Relaxed structures from a DFT study of the Σ11 (113)[1-10] symmetric tilt grain boundary in fluorite NiSi2

They can include metastable forms and reference structures, such as a clean host or a free molecule. Learned potentials proposed many of the starting structures, and made any amorphous part.

One form of the boundary (NiSi2), relaxed in r2SCAN:
{"group": "P2_1/m", "cell": {"a": 3.809, "b": 23.364, "c": 6.597, "beta": 106.78}, "sites": [["Ni", "2e", 0.4974, 0.75, 0.0786], ["Ni", "4f", 0.0805, 0.6067, 0.1716], ["Ni", "4f", 0.1716, 0.1669, 0.3729], ["Ni", "4f", 0.3675, 0.5299, 0.7281], ["Si", "2e", 0.2005, 0.75, 0.7046], ["Si", "2e", 0.4269, 0.25, 0.5329], ["Si", "4f", 0.0429, 0.1931, 0.0142], ["Si", "4f", 0.0919, 0.0846, 0.1878], ["Si", "4f", 0.1781, 0.521, 0.3622], ["Si", "4f", 0.2796, 0.619, 0.5443], ["Si", "4f", 0.3814, 0.1605, 0.7427], ["Si", "4f", 0.4616, 0.0544, 0.9153]]}

One form of the boundary (56 Ni and 112 Si atoms), relaxed in r2SCAN:
168
Lattice="9.5214 6.3158 0 -5.7128 6.3158 0 0 0 23.3135" pbc="T T T"
Ni -1.935 4.616 0.001
Ni 1.853 4.609 0.032
Ni 5.673 4.648 0.033
Ni 3.738 10.946 0.012
Si -1.926 2.32 0.239
Si -0.028 8.637 0.247
Si 1.873 2.289 0.255
Si 3.759 8.649 0.278
Si -0.05 4.046 1.222
Si 3.771 4.079 1.202
Si 1.849 10.378 1.237
Si 5.67 10.364 1.188
Ni -0.029 1.728 1.436
Ni -1.917 8.068 1.415
Ni 5.686 8.071 1.441
Ni 1.837 8.085 1.481
Si -1.928 5.8 1.98
Si 1.849 5.828 1.993
Si 5.67 5.827 2.004
Si 3.743 12.101 2.002
Si -3.826 7.497 2.671
Si 7.584 7.517 2.71
Si 3.764 7.561 2.716
Si -0.062 7.541 2.783
Ni -3.834 5.24 3.185
Ni 7.538 5.234 3.244
Ni -0.029 5.261 3.22
Ni 3.75 5.295 3.199
Si 3.784 2.967 3.435
Si 0.029 2.903 3.499
Si 5.701 9.214 3.54
Si 1.791 9.203 3.612
Si 3.771 11.07 4.449
Si -1.937 4.698 4.464
Si 1.859 4.682 4.466
Si 5.613 4.739 4.495
Ni 1.993 2.348 4.569
Ni -1.835 2.393 4.611
Ni 3.777 8.724 4.659
Ni -0.241 8.695 4.763
Si -3.885 6.415 5.225
Si 3.691 6.412 5.239
Si 7.531 6.477 5.222
Si -0.092 6.391 5.287
Si -2.158 8.082 6.305
Si -0.498 1.931 6.543
Si 5.134 8.252 6.5
Si 0.596 9.807 6.549
Si 3.03 9.847 6.508
Ni 3.723 12.243 6.534
Si 1.469 3.289 6.552
Si -2.495 3.362 6.573
Ni -2.04 5.724 6.57
Ni 1.796 5.702 6.595
Ni 5.674 5.939 6.556
Si 1.819 7.85 7.323
Si -0.129 6.317 7.902
Si 3.788 6.3 7.866
Si -3.876 6.385 7.863
Si 7.558 6.471 7.895
Ni 3.765 8.637 8.405
Ni 2.141 2.29 8.453
Ni -1.78 2.373 8.513
Ni 0.044 8.639 8.522
Si 5.715 4.68 8.625
Si 3.79 11.028 8.591
Si 1.929 4.596 8.671
Si -1.908 4.662 8.677
Si 5.732 9.15 9.543
Si 0.136 2.835 9.585
Si 3.896 2.891 9.649
Si 1.933 9.187 9.661
Ni -3.823 5.171 9.891
Ni 0.051 5.179 9.939
Ni 3.826 5.234 9.906
Ni 7.621 5.207 9.881
Si -3.745 7.448 10.384
Si 0.032 7.445 10.439
Si 3.847 7.493 10.398
Si 7.665 7.486 10.41
Si -1.893 5.722 11.117
Si 5.738 5.767 11.117
Si 3.823 12.066 11.108
Si 1.945 5.752 11.163
Ni 0.071 1.686 11.669
Ni -1.864 7.984 11.69
Ni 1.956 8.023 11.688
Ni 5.744 8.016 11.658
Si 0.05 3.983 11.935
Si 3.836 3.994 11.904
Si 1.936 10.342 11.911
Si 5.735 10.311 11.896
Si -1.861 2.268 12.845
Si 1.96 2.254 12.894
Si 0.037 8.553 12.859
Si 3.858 8.585 12.879
Ni 1.972 4.546 13.138
Ni -1.878 4.56 13.098
Ni 5.726 4.563 13.072
Ni 3.838 10.904 13.093
Si 5.737 6.832 13.637
Si 0.065 0.531 13.659
Si -1.862 6.805 13.66
Si 1.959 6.804 13.65
Si 7.635 5.135 14.328
Si -3.775 5.114 14.367
Si 0.044 5.07 14.373
Si 3.871 5.091 14.44
Ni 7.643 7.391 14.841
Ni 0.059 7.337 14.856
Ni -3.729 7.397 14.901
Ni 3.837 7.371 14.876
Si 0.025 9.665 15.092
Si -1.892 3.418 15.197
Si 3.78 9.728 15.156
Si 2.018 3.428 15.269
Si 0.038 1.562 16.106
Si 1.95 7.949 16.123
Si 5.746 7.933 16.121
Si -1.804 7.893 16.152
Ni 1.816 10.284 16.226
Ni 0.032 3.908 16.315
Ni 5.643 10.238 16.268
Ni 4.05 3.937 16.42
Si -3.723 6.154 16.879
Si 0.118 6.219 16.896
Si 3.901 6.24 16.944
Si 7.693 6.216 16.882
Si 5.967 4.55 17.962
Ni 0.085 0.389 18.191
Si 0.779 2.784 18.165
Si 3.213 2.825 18.205
Si -1.325 4.38 18.156
Ni -1.866 6.692 18.213
Ni 5.849 6.907 18.226
Si 2.34 9.342 18.209
Si 6.303 9.27 18.229
Si 4.307 10.7 18.199
Ni 2.013 6.93 18.251
Si 1.99 4.781 18.98
Si 7.685 6.247 19.52
Si 0.02 6.332 19.522
Si -3.749 6.161 19.552
Si 3.938 6.315 19.559
Ni 0.044 3.994 20.062
Ni 1.668 10.341 20.109
Si 0.018 1.603 20.247
Ni 3.765 3.993 20.179
Ni 5.588 10.259 20.17
Si -1.907 7.952 20.282
Si 1.88 8.036 20.328
Si 5.716 7.969 20.334
Si -1.924 3.481 21.2
Si 3.672 9.796 21.242
Si 1.875 3.445 21.318
Si -0.088 9.741 21.306
Ni -3.813 7.424 21.537
Ni 7.632 7.461 21.548
Ni -0.018 7.397 21.563
Ni 3.758 7.452 21.596
Si 7.553 5.184 22.041
Si -3.856 5.145 22.067
Si -0.039 5.139 22.055
Si 3.776 5.187 22.096
Si -0.015 0.565 22.765
Si -1.93 6.865 22.774
Si 1.864 6.879 22.819
Si 5.702 6.91 22.773

One form of the boundary (42 Ni and 84 Si atoms), relaxed in r2SCAN:
126
Lattice="11.4256 0 0 1.9043 6.3158 0 0 0 23.3428" pbc="T T T"
Si 7.689 2.246 0.12
Si 11.518 2.245 0.118
Si 3.877 2.253 0.081
Si 9.586 4 1.049
Si 1.997 3.986 1.076
Si 5.768 4.003 1.071
Ni 1.995 1.69 1.339
Ni 5.776 1.69 1.272
Ni 9.608 1.675 1.296
Si 3.87 5.733 1.835
Si 11.494 5.734 1.865
Si 7.655 5.754 1.851
Si 7.668 1.137 2.519
Si 11.517 1.136 2.578
Si 3.911 1.17 2.61
Ni 1.97 5.168 3.092
Ni 5.746 5.221 3.07
Ni 9.559 5.19 3.067
Si 5.821 2.877 3.344
Si 9.634 2.863 3.294
Si 2.018 2.822 3.455
Si 11.452 4.639 4.331
Si 7.61 4.688 4.34
Ni 7.739 2.36 4.404
Si 3.889 4.658 4.366
Ni 4.035 2.328 4.551
Ni 11.478 2.299 4.563
Si 3.784 0.071 5.131
Si 7.53 0.097 5.052
Si 1.929 6.293 5.108
Si 9.503 1.586 5.587
Si 8.193 3.478 6.42
Ni 11.369 5.812 6.388
Ni 7.603 5.867 6.429
Si 1.419 1.896 6.526
Si 3.39 3.327 6.451
Si 10.693 3.492 6.469
Ni 3.738 5.813 6.464
Si 5.461 1.855 6.827
Si 3.744 0.096 7.742
Si 7.591 0.161 7.714
Si 11.318 0.109 7.771
Ni 7.404 2.423 8.252
Ni 11.404 2.398 8.333
Ni 3.811 2.36 8.444
Si 3.73 4.711 8.544
Si 7.529 4.745 8.512
Si 11.379 4.733 8.532
Si 9.416 2.898 9.385
Si 1.845 2.915 9.489
Si 5.656 2.955 9.53
Ni 9.454 5.257 9.744
Ni 1.836 5.269 9.794
Ni 5.634 5.278 9.797
Si 7.529 1.23 10.212
Si 3.734 1.201 10.336
Si 11.358 1.231 10.273
Si 3.724 5.831 11.004
Si 7.566 5.814 10.986
Si 11.339 5.803 11.006
Ni 9.432 1.757 11.499
Ni 1.822 1.769 11.574
Ni 5.664 1.753 11.563
Si 1.811 4.071 11.789
Si 5.641 4.069 11.791
Si 9.453 4.062 11.752
Si 3.744 2.316 12.721
Si 7.562 2.313 12.742
Si 11.333 2.33 12.747
Ni 7.554 4.626 12.943
Ni 3.722 4.641 12.968
Ni 11.335 4.625 13.011
Si 1.836 0.582 13.536
Si 5.675 0.561 13.523
Si 9.459 0.583 13.506
Si 1.812 5.18 14.249
Si 5.662 5.178 14.191
Si 9.419 5.145 14.281
Ni 3.771 1.126 14.739
Ni 7.583 1.095 14.742
Ni 11.36 1.148 14.763
Si 7.509 3.438 15.015
Si 3.696 3.453 14.966
Si 11.312 3.494 15.127
Si 5.72 1.628 16.011
Si 1.878 1.677 16.002
Si 9.441 1.658 16.037
Ni 5.591 3.956 16.075
Ni 1.852 4.017 16.234
Ni 9.295 3.988 16.223
Si 5.8 6.219 16.723
Si 11.401 0.023 16.78
Si 9.546 6.245 16.803
Si 3.827 4.73 17.258
Ni 5.727 0.449 18.1
Ni 1.96 0.504 18.059
Ni 9.592 0.502 18.136
Si 2.637 2.823 18.141
Si 5.137 2.837 18.091
Si 9.94 2.989 18.122
Si 11.911 4.42 18.198
Si 7.869 4.461 18.499
Si 2.012 6.206 19.443
Si 5.739 6.155 19.386
Si 9.586 6.219 19.414
Ni 5.926 3.893 19.923
Ni 1.926 3.918 20.005
Ni 9.519 3.956 20.115
Si 1.951 1.583 20.203
Si 5.8 1.571 20.184
Si 9.6 1.604 20.215
Si 3.914 3.418 21.056
Si 7.674 3.361 21.201
Si 11.484 3.4 21.16
Ni 3.876 1.059 21.415
Ni 7.695 1.038 21.468
Ni 11.494 1.047 21.465
Si 1.972 5.085 21.945
Si 5.801 5.086 21.884
Si 9.596 5.114 22.008
Si 1.991 0.512 22.677
Si 5.764 0.502 22.657
Si 9.605 0.484 22.675
Ni 11.507 4.547 23.245
Ni 3.898 4.558 23.171
Ni 7.666 4.562 23.234

One form of the boundary (NiSi2), relaxed in r2SCAN:
{"group": "Cmc2_1", "cell": {"a": 3.809, "b": 12.632, "c": 26.249}, "sites": [["Ni", "4a", 0, 0.046, 0.8919], ["Ni", "4a", 0, 0.1315, 0.5698], ["Ni", "4a", 0, 0.1457, 0.1379], ["Ni", "4a", 0, 0.229, 0.3279], ["Ni", "4a", 0, 0.3195, 0.9488], ["Ni", "4a", 0, 0.4043, 0.5139], ["Ni", "4a", 0, 0.4168, 0.1894], ["Ni", "4a", 0, 0.4896, 0.7699], ["Si", "4a", 0, 0.0376, 0.6468], ["Si", "4a", 0, 0.0475, 0.3138], ["Si", "4a", 0, 0.0519, 0.0598], ["Si", "4a", 0, 0.102, 0.7413], ["Si", "4a", 0, 0.1367, 0.4025], ["Si", "4a", 0, 0.1396, 0.9666], ["Si", "4a", 0, 0.2248, 0.4948], ["Si", "4a", 0, 0.2254, 0.8715], ["Si", "4a", 0, 0.2447, 0.2139], ["Si", "4a", 0, 0.298, 0.7745], ["Si", "4a", 0, 0.3111, 0.5908], ["Si", "4a", 0, 0.3249, 0.1165], ["Si", "4a", 0, 0.3982, 0.6883], ["Si", "4a", 0, 0.4107, 0.3427], ["Si", "4a", 0, 0.413, 0.0252], ["Si", "4a", 0, 0.498, 0.4358]]}

One form of the boundary (30 Ni and 60 Si atoms), relaxed in r2SCAN:
90
Lattice="3.8085 0 0 0 12.6315 0 0 0 24.8896" pbc="T T T"
Si 2.832 8.9 0.696
Si 0.928 2.607 0.788
Ni 0.915 0.317 1.18
Ni 2.841 6.633 1.177
Si 0.918 10.63 1.515
Si 2.839 4.34 1.599
Si 0.942 6.079 2.43
Si 2.821 12.409 2.394
Ni 2.82 10.055 2.632
Ni 0.944 3.79 2.741
Si 2.812 7.803 3.248
Si 0.897 1.514 3.253
Si 2.78 3.207 3.981
Si 0.919 9.488 3.954
Ni 2.818 0.965 4.413
Ni 0.909 7.218 4.418
Si 2.853 11.23 4.567
Si 0.365 4.897 4.787
Si 0.952 0.467 5.773
Si 2.856 6.782 5.773
Ni 0.952 10.82 5.773
Si 1.539 4.897 6.759
Si 2.86 11.23 6.978
Ni 2.895 0.965 7.133
Ni 0.996 7.218 7.128
Si 2.933 3.207 7.565
Si 0.985 9.488 7.592
Si 1.008 1.514 8.293
Si 2.901 7.803 8.298
Ni 0.96 3.79 8.805
Ni 2.893 10.055 8.914
Si 0.963 6.079 9.116
Si 2.892 12.409 9.152
Si 2.874 4.34 9.947
Si 0.986 10.63 10.031
Ni 0.989 0.317 10.366
Ni 2.872 6.633 10.369
Si 0.976 2.607 10.757
Si 2.881 8.9 10.85
Si 2.891 0.875 11.596
Si 0.97 7.181 11.597
Ni 2.88 3.169 11.943
Ni 0.976 9.462 12.048
Si 2.875 5.451 12.393
Si 0.987 11.756 12.394
Si 0.976 3.732 13.141
Si 2.881 10.025 13.233
Ni 0.968 5.998 13.622
Ni 2.893 12.314 13.625
Si 2.89 2.002 13.959
Si 0.97 8.291 14.043
Si 0.988 0.222 14.838
Si 2.867 6.553 14.875
Ni 0.988 2.576 15.077
Ni 2.864 8.841 15.185
Si 0.996 4.829 15.693
Si 2.912 11.117 15.698
Si 2.89 3.144 16.399
Si 1.029 9.424 16.426
Ni 2.9 5.414 16.863
Ni 0.991 11.667 16.857
Si 0.956 1.402 17.012
Si 3.444 7.734 17.232
Ni 2.856 1.811 18.218
Si 0.952 5.85 18.218
Si 2.856 12.164 18.218
Si 2.269 7.734 19.204
Si 0.949 1.402 19.423
Ni 2.813 5.414 19.573
Ni 0.913 11.667 19.578
Si 2.823 3.144 20.037
Si 0.876 9.424 20.01
Si 0.908 4.829 20.743
Si 2.801 11.117 20.738
Ni 2.849 8.841 21.25
Ni 0.916 2.576 21.359
Si 0.917 0.222 21.597
Si 2.846 6.553 21.561
Si 0.935 8.291 22.392
Si 2.822 2.002 22.476
Ni 0.936 5.998 22.814
Ni 2.82 12.314 22.811
Si 2.832 10.025 23.202
Si 0.928 3.732 23.295
Si 2.838 5.451 24.042
Si 0.917 11.756 24.041
Ni 0.928 9.462 24.388
Ni 2.833 3.169 24.492
Si 2.822 0.875 24.839
Si 0.934 7.181 24.838

One form of the boundary (NiSi2), relaxed in r2SCAN:
{"group": "Cmc2_1", "cell": {"a": 3.809, "b": 12.632, "c": 26.813}, "sites": [["Ni", "4a", 0, 0.0456, 0.409], ["Ni", "4a", 0, 0.0551, 0.1528], ["Ni", "4a", 0, 0.2216, 0.5889], ["Ni", "4a", 0, 0.2304, 0.9716], ["Ni", "4a", 0, 0.3189, 0.3545], ["Ni", "4a", 0, 0.3291, 0.2058], ["Ni", "4a", 0, 0.4014, 0.7827], ["Ni", "4a", 0, 0.4955, 0.5312], ["Si", "4a", 0, 0.04, 0.5782], ["Si", "4a", 0, 0.0486, 0.985], ["Si", "4a", 0, 0.1302, 0.6657], ["Si", "4a", 0, 0.138, 0.8969], ["Si", "4a", 0, 0.1383, 0.3318], ["Si", "4a", 0, 0.1493, 0.2299], ["Si", "4a", 0, 0.2163, 0.8019], ["Si", "4a", 0, 0.2257, 0.4265], ["Si", "4a", 0, 0.235, 0.1355], ["Si", "4a", 0, 0.3143, 0.5158], ["Si", "4a", 0, 0.3231, 0.0456], ["Si", "4a", 0, 0.4013, 0.6071], ["Si", "4a", 0, 0.4055, 0.28], ["Si", "4a", 0, 0.4109, 0.9553], ["Si", "4a", 0, 0.4853, 0.7013], ["Si", "4a", 0, 0.4937, 0.8612]]}

The boundary's supercell (42 Ni and 84 Si atoms), relaxed in r2SCAN:
126
Lattice="5.7128 -6.3158 0 5.7128 6.3158 0 0 0 23.3645" pbc="T T T"
Si 5.702 -4.024 0.069
Si 3.798 2.292 0.069
Si 7.607 2.292 0.07
Si 3.821 -2.292 1.049
Si 7.629 -2.292 1.049
Si 5.725 4.023 1.049
Ni 1.891 1.716 1.256
Ni 5.7 1.716 1.256
Ni 9.509 1.716 1.256
Si 1.921 -0.536 1.832
Si 5.73 -0.536 1.832
Si 9.538 -0.536 1.832
Si 5.706 -5.136 2.535
Si 3.802 1.179 2.535
Si 7.61 1.18 2.535
Ni 3.829 -1.089 3.051
Ni 7.638 -1.089 3.051
Ni 5.733 5.227 3.051
Si 3.785 -3.442 3.337
Si 7.593 -3.442 3.338
Si 5.689 2.874 3.338
Si 1.943 -1.639 4.306
Si 5.751 -1.639 4.306
Si 9.56 -1.639 4.306
Ni 5.66 -3.969 4.456
Ni 3.755 2.346 4.456
Ni 7.564 2.347 4.456
Si 0.145 0.079 5.073
Si 3.953 0.079 5.073
Si 7.762 0.08 5.073
Si 4.395 -4.462 6.4
Si 6.33 -2.961 6.401
Ni 2.071 -0.512 6.401
Ni 5.88 -0.512 6.401
Ni 9.688 -0.512 6.401
Si 2.491 1.854 6.4
Si 6.299 1.854 6.4
Si 4.426 3.355 6.401
Si 8.234 3.355 6.401
Si 0.144 0.079 7.728
Si 3.953 0.079 7.728
Si 7.762 0.079 7.728
Ni 5.659 -3.969 8.345
Ni 3.755 2.346 8.345
Ni 7.563 2.347 8.345
Si 1.941 -1.639 8.495
Si 5.75 -1.639 8.495
Si 9.558 -1.639 8.495
Si 3.783 -3.442 9.464
Si 7.592 -3.442 9.464
Si 5.688 2.874 9.463
Ni 3.828 -1.089 9.75
Ni 7.636 -1.089 9.75
Ni 5.732 5.227 9.75
Si 5.704 -5.136 10.266
Si 3.8 1.179 10.266
Si 7.608 1.179 10.266
Si 1.919 -0.536 10.97
Si 5.728 -0.536 10.97
Si 9.536 -0.536 10.97
Ni 1.889 1.716 11.546
Ni 5.698 1.716 11.545
Ni 9.507 1.716 11.546
Si 3.819 -2.292 11.752
Si 7.628 -2.292 11.752
Si 5.723 4.024 11.752
Si 5.7 -4.023 12.732
Si 3.796 2.292 12.732
Si 7.605 2.292 12.732
Ni 1.917 -1.716 12.938
Ni 5.726 -1.716 12.938
Ni 9.534 -1.716 12.938
Si 1.888 0.536 13.514
Si 5.696 0.536 13.514
Si 9.505 0.536 13.514
Si 3.816 -1.18 14.217
Si 7.624 -1.179 14.217
Si 5.72 5.136 14.217
Ni 5.692 -5.227 14.733
Ni 3.788 1.089 14.733
Ni 7.597 1.089 14.733
Si 5.737 -2.874 15.02
Si 3.833 3.442 15.02
Si 7.641 3.442 15.02
Si 1.866 1.639 15.988
Si 5.674 1.639 15.988
Si 9.483 1.639 15.988
Ni 3.861 -2.347 16.138
Ni 7.67 -2.346 16.138
Ni 5.766 3.969 16.138
Si 3.664 -0.08 16.755
Si 7.472 -0.079 16.755
Si 11.281 -0.079 16.755
Si 3.191 -3.355 18.083
Si 7 -3.355 18.083
Si 5.126 -1.854 18.082
Si 8.935 -1.854 18.083
Ni 1.738 0.512 18.083
Ni 5.546 0.512 18.083
Ni 9.354 0.512 18.083
Si 5.095 2.961 18.083
Si 7.031 4.462 18.083
Si 3.664 -0.079 19.411
Si 7.473 -0.079 19.411
Si 11.281 -0.079 19.411
Ni 3.862 -2.347 20.027
Ni 7.671 -2.346 20.027
Ni 5.767 3.969 20.027
Si 1.867 1.639 20.178
Si 5.676 1.639 20.178
Si 9.484 1.639 20.178
Si 5.738 -2.874 21.146
Si 3.834 3.442 21.146
Si 7.642 3.442 21.146
Ni 5.694 -5.227 21.432
Ni 3.789 1.089 21.432
Ni 7.598 1.089 21.432
Si 3.817 -1.179 21.949
Si 7.626 -1.179 21.949
Si 5.722 5.136 21.949
Si 1.889 0.536 22.652
Si 5.698 0.536 22.652
Si 9.506 0.536 22.652
Ni 1.919 -1.716 23.228
Ni 5.728 -1.716 23.228
Ni 9.536 -1.716 23.228

The cleaved cell (14 Ni and 28 Si atoms), relaxed in r2SCAN:
42
Lattice="3.8085 0 0 1.9043 6.3158 0 0 0 36.3645" pbc="T T F"
Si 3.848 3.496 7.156
Ni 3.851 5.831 7.564
Si 1.945 1.867 7.736
Si 0.043 0.086 8.6
Ni 3.849 2.355 9.229
Si 3.852 4.65 9.467
Si 1.945 2.91 10.351
Ni 1.949 5.222 10.694
Si 3.844 1.167 11.141
Si 3.854 5.762 11.887
Ni 1.938 1.721 12.4
Si 1.951 4.026 12.684
Si 3.843 2.284 13.611
Ni 3.857 4.589 13.869
Si 1.933 0.532 14.386
Si 1.95 5.117 15.135
Ni 3.833 1.075 15.616
Si 3.882 3.424 15.925
Si 1.91 1.61 16.887
Ni 2.007 3.94 17.046
Si 5.624 6.212 17.645
Ni 1.791 0.472 18.984
Si 1.334 2.922 18.979
Si 3.275 4.423 18.985
Si 5.623 6.217 20.329
Ni 1.996 3.943 20.908
Si 1.9 1.616 21.086
Si 3.87 3.424 22.035
Ni 3.823 1.087 22.355
Si 1.934 5.126 22.821
Si 1.924 0.541 23.596
Ni 3.84 4.594 24.069
Si 3.828 2.298 24.367
Si 1.934 4.04 25.267
Ni 1.924 1.753 25.573
Si 3.839 5.784 26.051
Si 3.83 1.202 26.837
Ni 1.934 5.245 27.18
Si 1.928 2.959 27.689
Si 3.835 4.759 28.633
Ni 3.833 2.403 28.729
Si 3.832 0.105 29.208
